Relaxed structures: Fd-3m NdMg2(111) on P-3m1 CaMg2N2(0001)

1 cell of NdMg2(111) on 3 of CaMg2N2(0001), with [1-10] along [1-100]; the film is strained by −0.3% and −0.3% in the plane and +0.2% along its normal. The learned potential PET-MAD placed the film on the substrate, for up to three pairs of terminations. DFT then relaxed up to 6 Å on each side of the interface, with the rest of the substrate held and the rest of the film rigid, and the same atoms of each slab alone.

The interface (9 Ca, 30 Mg, 18 N and 6 Nd atoms), relaxed in r2SCAN+rVV10:
63
Lattice="0 6.1023 0 -5.2847 -3.0511 0 0 0 46.08" pbc="T T F"
Mg -3.523 -2.032 7.013
Mg -1.761 1.019 7.013
Mg 0 4.07 7.013
N -5.284 -1.016 7.604
N -1.761 -1.016 7.604
N -3.522 2.035 7.604
Ca -5.278 -3.047 9.206
Ca -3.517 0.004 9.206
Ca -1.755 3.055 9.206
N -5.284 1.017 10.831
N -1.761 1.017 10.831
N -3.522 4.068 10.831
Mg -5.284 -1.017 11.377
Mg -1.761 -1.017 11.377
Mg -3.523 2.034 11.377
Mg -3.523 -2.034 13.066
Mg -1.762 1.017 13.066
Mg 0 4.068 13.066
N -1.762 -1.017 13.624
N -3.523 2.034 13.624
N 0 2.034 13.624
Ca -3.523 0 15.241
Ca 0 0 15.241
Ca -1.762 3.051 15.241
N -3.523 -2.034 16.857
N -1.762 1.017 16.857
N 0 4.068 16.857
Mg -1.762 -1.017 17.415
Mg -3.523 2.034 17.415
Mg 0 2.034 17.415
Mg -3.523 -2.034 19.115
Mg -1.761 1.017 19.115
Mg 0 4.068 19.118
N -5.28 -1.021 19.676
N -1.767 -1.019 19.675
N -3.522 2.04 19.676
Ca -3.524 0.052 21.289
Ca -1.717 3.027 21.29
Ca -0.044 6.072 21.289
N -1.761 1.017 22.742
N 0 4.067 22.697
N -3.525 -2.035 23.554
Mg -3.532 1.815 23.629
Mg -0.18 2.146 23.619
Mg -1.568 5.188 23.63
Nd -3.519 -2.029 25.846
Mg -0.004 4.067 26.333
Nd -1.786 0.971 27.103
Mg -4.423 -0.521 28.981
Mg -4.416 2.516 28.993
Mg -1.759 4.042 28.985
Nd -1.763 1.009 30.873
Mg -3.524 4.061 31.493
Nd -0.001 4.061 32.119
Mg -2.644 -0.516 33.996
Mg -0.001 1.01 33.996
Mg -2.644 2.536 33.996
Nd -0.003 4.061 35.955
Mg -1.766 1.007 36.496
Nd -3.536 4.057 37.15
Mg -0.902 -0.514 38.977
Mg -3.527 1.007 38.98
Mg -0.896 2.522 38.978

The strained slab of Fd-3m NdMg2(111) alone (12 Mg and 6 Nd atoms), relaxed in r2SCAN+rVV10:
18
Lattice="0 6.1023 0 -5.2847 -3.0511 0 0 0 26.88" pbc="T T F"
Nd -3.499 -1.996 7.003
Mg 0 4.062 7.309
Nd -1.798 0.938 8.107
Mg -4.42 -0.535 9.914
Mg -4.412 2.519 9.92
Mg -1.769 4.036 9.915
Nd -1.76 1.013 11.821
Mg -3.531 4.05 12.441
Nd -0.008 4.05 13.067
Mg -2.65 -0.526 14.943
Mg -0.008 0.999 14.943
Mg -2.65 2.525 14.943
Nd -0.009 4.051 16.902
Mg -1.773 0.996 17.444
Nd -3.542 4.046 18.098
Mg -0.908 -0.524 19.924
Mg -3.533 0.996 19.927
Mg -0.902 2.511 19.926

The interface (9 Ca, 30 Mg, 18 N and 6 Nd atoms), relaxed in r2SCAN+rVV10:
63
Lattice="0 6.1023 0 -5.2847 -3.0511 0 0 0 46.08" pbc="T T F"
Mg -3.523 -2.032 7.127
Mg -1.761 1.019 7.127
Mg 0 4.07 7.127
N -5.284 -1.016 7.718
N -1.761 -1.016 7.718
N -3.522 2.035 7.718
Ca -5.278 -3.047 9.32
Ca -3.517 0.004 9.32
Ca -1.755 3.055 9.32
N -5.284 1.017 10.946
N -1.761 1.017 10.946
N -3.522 4.068 10.946
Mg -5.284 -1.017 11.491
Mg -1.761 -1.017 11.491
Mg -3.523 2.034 11.491
Mg -3.523 -2.034 13.18
Mg -1.762 1.017 13.18
Mg 0 4.068 13.18
N -1.762 -1.017 13.738
N -3.523 2.034 13.738
N 0 2.034 13.738
Ca -3.523 0 15.355
Ca 0 0 15.355
Ca -1.762 3.051 15.355
N -3.523 -2.034 16.971
N -1.762 1.017 16.971
N 0 4.068 16.971
Mg -1.762 -1.017 17.53
Mg -3.523 2.034 17.53
Mg 0 2.034 17.53
Mg -3.526 -2.035 19.222
Mg -5.277 1.015 19.233
Mg -1.757 1.023 19.234
N -5.276 -1.017 19.787
N -3.519 2.04 19.79
N -1.763 5.083 19.79
Ca -3.49 0.007 21.403
Ca -1.743 3.072 21.403
Ca -0.024 6.081 21.406
N -5.264 1.023 22.885
N -1.733 1.026 22.874
N -3.518 -2.026 23.306
Mg -3.493 1.952 23.578
Mg -0.051 2.087 23.556
Mg -1.656 5.144 23.75
Mg -3.68 3.941 25.571
Mg -4.874 0.871 26.012
Mg -1.739 1.455 26.03
Nd -1.769 5.048 28.185
Mg -3.495 2.05 28.425
Nd -5.241 -1.055 28.871
Mg -2.6 0.503 31.044
Mg -5.242 2.028 31.044
Mg -2.6 3.554 31.044
Nd -5.242 -1.023 32.92
Mg -1.719 5.079 33.546
Nd -3.481 2.028 34.171
Mg -3.483 -1.025 36.081
Mg -0.838 0.499 36.079
Mg -0.839 3.553 36.076
Nd -3.48 2.027 37.957
Mg -5.25 -1.028 38.703
Nd -1.723 5.069 39.031

The strained slab of Fd-3m NdMg2(111) alone (12 Mg and 6 Nd atoms), relaxed in r2SCAN+rVV10:
18
Lattice="0 6.1023 0 -5.2847 -3.0511 0 0 0 26.88" pbc="T T F"
Mg -4.212 0.532 6.954
Mg -1.591 2.04 6.957
Mg -4.217 3.556 6.957
Nd -1.59 5.074 8.876
Mg -3.336 2.049 9.437
Nd -5.082 -0.974 9.909
Mg -2.451 0.53 11.941
Mg -5.093 2.056 11.941
Mg -2.451 3.581 11.941
Nd -5.093 -0.995 13.818
Mg -1.57 5.107 14.443
Nd -3.332 2.056 15.069
Mg -3.334 -0.997 16.979
Mg -0.689 0.527 16.977
Mg -0.69 3.581 16.973
Nd -3.331 2.055 18.855
Mg -5.101 -1 19.6
Nd -1.574 5.096 19.929
